Relaxed structures: NaAg2Cl3

Films of NaAg2Cl3 with (100) faces were cut to different thicknesses. Each has the bulk's composition, and bare surfaces. Indices refer to the conventional cell of the ordered crystal (I4/mmm). On the cubic axes of the simpler crystal in which Na and Ag aren't told apart, (100) is of the type {110}. The in-plane lattice was held at the bulk's, and all atoms relaxed.

NaAg2Cl3 (I4/mmm), relaxed in HSE06:
{"group": "I4/mmm", "cell": {"a": 3.974, "c": 16.839}, "sites": [["Ag", "4e", 0, 0, 0.3338], ["Cl", "2b", 0, 0, 0.5], ["Cl", "4e", 0, 0, 0.1678], ["Na", "2a", 0, 0, 0]]}

NaAg2Cl3 (I4/mmm), relaxed in r2SCAN+D4:
{"group": "I4/mmm", "cell": {"a": 3.913, "c": 16.615}, "sites": [["Ag", "4e", 0, 0, 0.3337], ["Cl", "2b", 0, 0, 0.5], ["Cl", "4e", 0, 0, 0.1675], ["Na", "2a", 0, 0, 0]]}

The (100) surface of NaAg2Cl3 (I4/mmm), 3.9 Å film, relaxed in HSE06:
12
Lattice="3.9725 0 0 0 16.8441 0 0 0 14.9417" pbc="T T F"
Cl 1.986 5.5 6.303
Cl 1.986 11.344 6.303
Cl 1.986 0 6.593
Na 1.986 8.422 6.654
Ag 1.986 2.745 6.98
Ag 1.986 14.099 6.98
Ag 0 5.677 7.962
Ag 0 11.167 7.962
Na 0 0 8.288
Cl 0 8.422 8.349
Cl 0 2.922 8.638
Cl 0 13.922 8.638

The (100) surface of NaAg2Cl3 (I4/mmm), 3.9 Å film, relaxed in PBEsol:
12
Lattice="3.8835 0 0 0 16.4225 0 0 0 14.9417" pbc="T T F"
Cl 1.942 5.258 6.281
Cl 1.942 11.164 6.281
Cl 1.942 0 6.586
Na 1.942 8.211 6.615
Ag 1.942 2.623 7.03
Ag 1.942 13.799 7.03
Ag 0 5.588 7.911
Ag 0 10.834 7.911
Na 0 0 8.327
Cl 0 8.211 8.356
Cl 0 2.953 8.661
Cl 0 13.47 8.661

The (100) surface of NaAg2Cl3 (I4/mmm), 3.9 Å film, relaxed in r2SCAN:
12
Lattice="3.9327 0 0 0 16.6887 0 0 0 14.9417" pbc="T T F"
Cl 1.966 5.414 6.268
Cl 1.966 11.275 6.268
Cl 1.966 0 6.628
Na 1.966 8.344 6.595
Ag 1.966 2.733 6.972
Ag 1.966 13.956 6.972
Ag 0 5.612 7.97
Ag 0 11.077 7.97
Na 0 0 8.347
Cl 0 8.344 8.314
Cl 0 2.931 8.674
Cl 0 13.758 8.674

The (100) surface of NaAg2Cl3 (I4/mmm), 3.9 Å film, relaxed in r2SCAN+D4:
12
Lattice="3.9131 0 0 0 16.6135 0 0 0 14.9417" pbc="T T F"
Cl 1.957 5.389 6.262
Cl 1.957 11.225 6.262
Cl 1.957 0 6.62
Na 1.957 8.307 6.59
Ag 1.957 2.722 6.957
Ag 1.957 13.891 6.957
Ag 0 5.584 7.985
Ag 0 11.029 7.985
Cl 0 8.307 8.322
Na 0 0 8.352
Cl 0 2.918 8.679
Cl 0 13.696 8.679

The (100) surface of NaAg2Cl3 (I4/mmm), 5.8 Å film, relaxed in HSE06:
18
Lattice="3.9725 0 0 0 16.8441 0 0 0 16.8835" pbc="T T F"
Cl 1.986 0 6.414
Cl 1.986 5.413 6.497
Cl 1.986 11.431 6.497
Ag 1.986 2.703 6.581
Na 1.986 8.422 6.627
Ag 1.986 14.142 6.581
Na 0 0 8.442
Cl 0 2.702 8.442
Ag 0 5.493 8.442
Cl 0 8.422 8.442
Ag 0 11.351 8.442
Cl 0 14.142 8.442
Ag 1.986 2.703 10.303
Na 1.986 8.422 10.256
Ag 1.986 14.142 10.303
Cl 1.986 5.413 10.387
Cl 1.986 11.431 10.387
Cl 1.986 0 10.469

The (100) surface of NaAg2Cl3 (I4/mmm), 5.8 Å film, relaxed in PBEsol:
18
Lattice="3.8835 0 0 0 16.4225 0 0 0 16.8835" pbc="T T F"
Cl 1.942 0 6.401
Cl 1.942 5.221 6.538
Cl 1.942 11.201 6.538
Ag 1.942 2.597 6.633
Na 1.942 8.211 6.616
Ag 1.942 13.826 6.633
Na 0 0 8.442
Cl 0 2.667 8.442
Ag 0 5.393 8.442
Cl 0 8.211 8.442
Ag 0 11.03 8.442
Cl 0 13.756 8.442
Ag 1.942 2.597 10.25
Ag 1.942 13.826 10.25
Cl 1.942 5.221 10.345
Na 1.942 8.211 10.268
Cl 1.942 11.201 10.345
Cl 1.942 0 10.482

The (100) surface of NaAg2Cl3 (I4/mmm), 5.8 Å film, relaxed in r2SCAN:
18
Lattice="3.9327 0 0 0 16.6887 0 0 0 16.8835" pbc="T T F"
Cl 1.966 0 6.421
Cl 1.966 5.361 6.498
Cl 1.966 11.328 6.498
Ag 1.966 2.676 6.594
Na 1.966 8.344 6.615
Ag 1.966 14.012 6.594
Na 0 0 8.442
Cl 0 2.685 8.442
Ag 0 5.455 8.442
Cl 0 8.344 8.442
Ag 0 11.234 8.442
Cl 0 14.003 8.442
Ag 1.966 2.676 10.289
Na 1.966 8.344 10.269
Ag 1.966 14.012 10.289
Cl 1.966 5.361 10.386
Cl 1.966 11.328 10.386
Cl 1.966 0 10.463

The (100) surface of NaAg2Cl3 (I4/mmm), 5.8 Å film, relaxed in r2SCAN+D4:
18
Lattice="3.9131 0 0 0 16.6135 0 0 0 16.8835" pbc="T T F"
Cl 1.957 0 6.423
Cl 1.957 5.344 6.491
Cl 1.957 11.27 6.491
Ag 1.957 2.668 6.589
Na 1.957 8.307 6.607
Ag 1.957 13.946 6.589
Na 0 0 8.442
Cl 0 2.679 8.442
Ag 0 5.44 8.442
Cl 0 8.307 8.442
Ag 0 11.173 8.442
Cl 0 13.935 8.442
Ag 1.957 2.668 10.295
Na 1.957 8.307 10.277
Ag 1.957 13.946 10.295
Cl 1.957 5.344 10.392
Cl 1.957 11.27 10.392
Cl 1.957 0 10.46

The (100) surface of NaAg2Cl3 (I4/mmm), 7.8 Å film, relaxed in HSE06:
24
Lattice="3.9725 0 0 0 16.8441 0 0 0 18.8252" pbc="T T F"
Cl 1.986 5.28 6.305
Cl 1.986 11.564 6.305
Cl 1.986 0 6.548
Na 1.986 8.422 6.494
Ag 1.986 2.666 6.795
Ag 1.986 14.178 6.795
Ag 0 5.518 8.093
Ag 0 11.326 8.093
Cl 0 8.422 8.181
Na 0 0 8.442
Cl 0 2.732 8.666
Cl 0 14.113 8.666
Cl 1.986 5.691 10.159
Cl 1.986 11.154 10.159
Na 1.986 8.422 10.383
Cl 1.986 0 10.644
Ag 1.986 2.904 10.733
Ag 1.986 13.94 10.733
Ag 0 5.756 12.03
Ag 0 11.088 12.03
Na 0 0 12.331
Cl 0 8.422 12.278
Cl 0 3.142 12.52
Cl 0 13.702 12.52

The (100) surface of NaAg2Cl3 (I4/mmm), 7.8 Å film, relaxed in PBEsol:
24
Lattice="3.8835 0 0 0 16.4225 0 0 0 18.8252" pbc="T T F"
Cl 1.942 5.069 6.364
Cl 1.942 11.354 6.364
Cl 1.942 0 6.542
Na 1.942 8.211 6.512
Ag 1.942 2.555 6.899
Ag 1.942 13.868 6.899
Ag 0 5.402 8.115
Ag 0 11.02 8.115
Cl 0 8.211 8.22
Na 0 0 8.456
Cl 0 2.684 8.744
Cl 0 13.738 8.744
Cl 1.942 5.527 10.081
Cl 1.942 10.895 10.081
Na 1.942 8.211 10.37
Cl 1.942 0 10.605
Ag 1.942 2.809 10.71
Ag 1.942 13.614 10.71
Ag 0 5.656 11.926
Ag 0 10.766 11.926
Na 0 0 12.314
Cl 0 8.211 12.283
Cl 0 3.143 12.461
Cl 0 13.28 12.461

The (100) surface of NaAg2Cl3 (I4/mmm), 7.8 Å film, relaxed in r2SCAN:
24
Lattice="3.9327 0 0 0 16.6887 0 0 0 18.8252" pbc="T T F"
Cl 1.966 5.236 6.306
Cl 1.966 11.453 6.306
Na 1.966 8.344 6.485
Cl 1.966 0 6.579
Ag 1.966 2.649 6.83
Ag 1.966 14.039 6.83
Ag 0 5.469 8.114
Ag 0 11.219 8.114
Cl 0 8.344 8.204
Na 0 0 8.479
Cl 0 2.713 8.703
Cl 0 13.976 8.703
Cl 1.966 5.632 10.122
Cl 1.966 11.057 10.122
Na 1.966 8.344 10.346
Cl 1.966 0 10.621
Ag 1.966 2.875 10.711
Ag 1.966 13.814 10.711
Ag 0 5.695 11.995
Ag 0 10.994 11.995
Cl 0 8.344 12.246
Na 0 0 12.34
Cl 0 3.109 12.519
Cl 0 13.58 12.519

The (100) surface of NaAg2Cl3 (I4/mmm), 9.7 Å film, relaxed in HSE06:
30
Lattice="3.9725 0 0 0 16.8441 0 0 0 20.7669" pbc="T T F"
Cl 1.986 0 6.373
Cl 1.986 5.403 6.427
Cl 1.986 11.442 6.427
Ag 1.986 2.695 6.598
Na 1.986 8.422 6.596
Ag 1.986 14.149 6.598
Na 0 0 8.329
Ag 0 5.56 8.287
Cl 0 8.422 8.348
Ag 0 11.284 8.287
Cl 0 2.762 8.438
Cl 0 14.082 8.438
Cl 1.986 0 10.383
Ag 1.986 2.802 10.383
Cl 1.986 5.613 10.383
Na 1.986 8.422 10.383
Cl 1.986 11.231 10.383
Ag 1.986 14.042 10.383
Cl 0 2.762 12.329
Cl 0 14.082 12.329
Na 0 0 12.438
Cl 0 8.422 12.419
Ag 0 5.56 12.48
Ag 0 11.284 12.48
Ag 1.986 2.695 14.169
Na 1.986 8.422 14.171
Ag 1.986 14.149 14.169
Cl 1.986 5.403 14.34
Cl 1.986 11.442 14.34
Cl 1.986 0 14.394

The (100) surface of NaAg2Cl3 (I4/mmm), 9.7 Å film, relaxed in PBEsol:
30
Lattice="3.8835 0 0 0 16.4225 0 0 0 20.7669" pbc="T T F"
Cl 1.942 0 6.389
Cl 1.942 5.192 6.522
Cl 1.942 11.231 6.522
Na 1.942 8.211 6.606
Ag 1.942 2.58 6.708
Ag 1.942 13.842 6.708
Na 0 0 8.358
Ag 0 5.452 8.356
Cl 0 8.211 8.373
Ag 0 10.971 8.356
Cl 0 2.728 8.514
Cl 0 13.694 8.514
Cl 1.942 0 10.383
Ag 1.942 2.713 10.383
Cl 1.942 5.46 10.383
Na 1.942 8.211 10.383
Cl 1.942 10.963 10.383
Ag 1.942 13.709 10.383
Cl 0 2.728 12.253
Cl 0 13.694 12.253
Na 0 0 12.409
Ag 0 5.452 12.411
Cl 0 8.211 12.394
Ag 0 10.971 12.411
Ag 1.942 2.58 14.059
Ag 1.942 13.842 14.059
Cl 1.942 5.192 14.245
Na 1.942 8.211 14.16
Cl 1.942 11.231 14.245
Cl 1.942 0 14.378

The (100) surface of NaAg2Cl3 (I4/mmm), 9.7 Å film, relaxed in r2SCAN:
30
Lattice="3.9327 0 0 0 16.6887 0 0 0 20.7669" pbc="T T F"
Cl 1.966 0 6.394
Cl 1.966 5.345 6.452
Cl 1.966 11.343 6.452
Ag 1.966 2.668 6.629
Na 1.966 8.344 6.599
Ag 1.966 14.021 6.629
Na 0 0 8.348
Ag 0 5.513 8.33
Ag 0 11.176 8.33
Cl 0 8.344 8.373
Cl 0 2.741 8.467
Cl 0 13.948 8.467
Cl 1.966 0 10.383
Ag 1.966 2.78 10.383
Cl 1.966 5.567 10.383
Na 1.966 8.344 10.383
Cl 1.966 11.122 10.383
Ag 1.966 13.909 10.383
Cl 0 2.741 12.3
Cl 0 13.948 12.3
Na 0 0 12.419
Ag 0 5.513 12.437
Cl 0 8.344 12.394
Ag 0 11.176 12.437
Ag 1.966 2.668 14.138
Ag 1.966 14.021 14.138
Na 1.966 8.344 14.168
Cl 1.966 5.345 14.315
Cl 1.966 11.343 14.315
Cl 1.966 0 14.373
